Relaxed structures from a DFT study of gaseous Sn(OH)(dmamp); name: (1-dimethylamino-2-methyl-2-propoxo)(hydroxo)tin

They can include metastable forms and fragments. An ion may have rearranged or come apart. Learned potentials proposed many of the starting structures.

The neutral form of Sn(OH)(dmamp) (6 C, 15 H, 1 N, 2 O and 1 Sn atoms, singlet), relaxed in ωB97X-D3(BJ):
25
pbc="F F F"
Sn 0.592 -0.377 -2.32
O -1.147 -1.4 -2.119
H -1.491 -1.734 -2.954
O 1.427 -0.967 -0.59
C 0.686 -0.907 0.61
C 1.626 -0.455 1.737
C 0.134 -2.3 0.942
C -0.528 0.065 0.449
N -0.359 1.025 -0.664
C -1.653 1.59 -1.065
C 0.607 2.087 -0.355
H 2.024 0.555 1.559
H 1.11 -0.456 2.711
H 2.479 -1.148 1.793
H -0.478 -2.283 1.86
H 0.969 -3.002 1.092
H -0.484 -2.658 0.105
H -0.723 0.617 1.387
H -1.421 -0.522 0.201
H -1.507 2.271 -1.917
H -2.315 0.77 -1.373
H -2.117 2.155 -0.236
H 0.674 2.777 -1.209
H 0.3 2.655 0.542
H 1.596 1.643 -0.185

The cation of Sn(OH)(dmamp) (6 C, 15 H, 1 N, 2 O and 1 Sn atoms, charge +1, doublet), relaxed in ωB97X-D3(BJ):
25
pbc="F F F"
Sn 0.721 -0.337 -1.975
O -0.681 -0.562 -3.301
H -0.422 -0.806 -4.201
O 0.61 -1.701 -0.581
C 0.501 -1.105 0.723
C 1.877 -0.609 1.171
C -0.01 -2.195 1.665
C -0.572 0.008 0.643
N -0.39 0.931 -0.524
C -1.707 1.316 -1.107
C 0.361 2.163 -0.161
H 2.32 0.1 0.449
H 1.83 -0.116 2.153
H 2.566 -1.462 1.242
H -0.161 -1.79 2.677
H 0.725 -3.01 1.721
H -0.96 -2.609 1.299
H -0.604 0.601 1.569
H -1.545 -0.483 0.511
H -1.545 1.973 -1.972
H -2.243 0.419 -1.441
H -2.3 1.847 -0.347
H 0.537 2.765 -1.063
H -0.231 2.756 0.553
H 1.321 1.905 0.299

The anion of Sn(OH)(dmamp) (6 C, 15 H, 1 N, 2 O and 1 Sn atoms, charge -1, doublet), relaxed in ωB97X-D3(BJ):
25
pbc="F F F"
Sn 0.413 -3.477 -1.036
O 1.397 -3.869 0.754
H 0.746 -4.03 1.445
O -0.075 -1.495 -0.628
C 0.655 -0.513 0.054
C 0.408 -0.621 1.568
C 2.163 -0.655 -0.226
C 0.226 0.886 -0.453
N -1.109 1.335 -0.061
C -1.265 2.756 -0.289
C -2.175 0.593 -0.718
H 0.904 0.197 2.122
H 0.801 -1.585 1.922
H -0.671 -0.569 1.775
H 2.355 -0.576 -1.309
H 2.751 0.119 0.298
H 2.503 -1.645 0.114
H 0.336 0.886 -1.561
H 0.939 1.628 -0.052
H -1.167 3.037 -1.365
H -2.262 3.084 0.051
H -0.508 3.321 0.278
H -3.149 0.9 -0.299
H -2.021 -0.483 -0.569
H -2.195 0.779 -1.817
